Relaxed point defects in Ti3N5Sc3 (R3m)

Each is one defect in a periodic cell, named by the atoms that it adds and removes. Nearby atoms may have rearranged, and its site needn't be the most stable one. Unless it was free, the lattice is the bulk crystal's, which may come from another functional.

O in place of one N atom (N44OSc27Ti27), relaxed in r2SCAN:
99
Lattice="-3.0846 3.5618 15.0163 -7.7116 -4.4523 15.0163 -1.5423 -0.8905 30.0327" pbc="T T T"
Sc -1.565 -0.904 5.148
N -3.078 -1.777 6.472
N -1.532 0.889 6.471
N -1.541 -0.89 8.848
Sc -3.083 -1.78 10.176
Sc -1.539 0.891 10.181
N -4.625 -2.67 11.536
N -3.082 0.002 11.537
Ti -6.166 -3.56 12.648
Ti -4.626 -0.89 12.65
Ti -3.083 1.781 12.648
Ti -1.541 -0.89 12.65
Ti -7.71 -4.451 15.061
Ti -6.166 -1.775 15.057
Ti -3.083 -1.78 15.061
Ti -4.629 0.889 15.056
N -4.628 -2.672 16.188
N -3.082 0.005 16.188
Sc -6.146 -3.549 17.515
Sc -4.623 -0.889 17.539
Sc -1.541 -0.89 17.539
Sc -3.082 1.759 17.514
O -7.709 -4.451 18.863
N -6.175 -1.793 18.859
N -3.082 -1.779 18.857
N -4.617 0.905 18.859
Sc -4.624 -2.67 20.134
Sc -6.167 0.001 20.132
Sc -3.082 0.001 20.134
Sc -7.709 -2.641 20.163
N -6.173 -3.564 21.487
N -7.708 -0.893 21.489
N -4.624 -0.889 21.498
N -1.539 -0.888 21.497
N -3.081 1.79 21.487
Ti -7.709 -4.451 22.69
Ti -6.162 -1.778 22.691
Ti -3.082 -1.779 22.686
Ti -4.623 0.887 22.691
N -7.709 -2.67 23.864
N -4.626 -2.671 23.864
N -6.167 0 23.864
N -3.083 0.001 23.864
Sc -6.168 -3.561 25.198
Sc -7.709 -0.889 25.193
Sc -4.625 -0.889 25.194
Sc -1.54 -0.889 25.194
Sc -3.082 1.783 25.197
N -7.709 -4.451 26.552
N -9.252 -1.779 26.552
N -6.167 -1.779 26.552
N -3.081 -1.779 26.554
N -4.624 0.892 26.553
Ti -7.709 -2.669 27.669
Ti -4.625 -2.67 27.668
Ti -6.168 0.001 27.666
Ti -3.083 0.001 27.664
Ti -9.248 -3.563 30.074
Ti -6.167 -3.56 30.078
Ti -7.705 -0.891 30.073
Ti -4.629 -0.892 30.072
N -7.708 -4.45 31.195
N -9.256 -1.776 31.206
N -6.167 -1.78 31.195
N -3.077 -1.776 31.206
N -4.621 0.89 31.204
Sc -3.102 0.013 32.531
Sc -7.71 -2.669 32.557
Sc -4.623 -2.669 32.557
Sc -6.166 0.003 32.556
N -6.166 -3.56 33.874
N -9.258 -3.546 33.875
N -7.725 -0.889 33.875
N -4.609 -0.89 33.875
Sc -7.709 -4.451 35.148
Sc -6.167 -1.78 35.148
Sc -9.226 -1.794 35.179
Sc -4.625 0.892 35.15
N -7.712 -2.667 36.505
N -6.166 0.002 36.514
Ti -9.253 -3.565 37.707
Ti -6.166 -3.56 37.698
Ti -7.705 -0.886 37.708
Ti -4.628 -0.885 37.708
N -7.71 -4.451 38.88
N -9.252 -1.78 38.88
N -6.168 -1.779 38.88
N -4.625 0.891 38.88
Sc -7.709 -2.67 40.209
Sc -6.167 0.001 40.21
N -9.252 -3.561 41.569
N -7.709 -0.889 41.569
Ti -9.251 -1.78 42.685
Ti -10.794 -2.666 45.09
N -9.251 -3.566 46.222
N -7.71 -0.889 46.212
Sc -9.251 -1.78 47.573
N -10.784 -2.683 48.892
Ti -10.798 -2.669 52.723
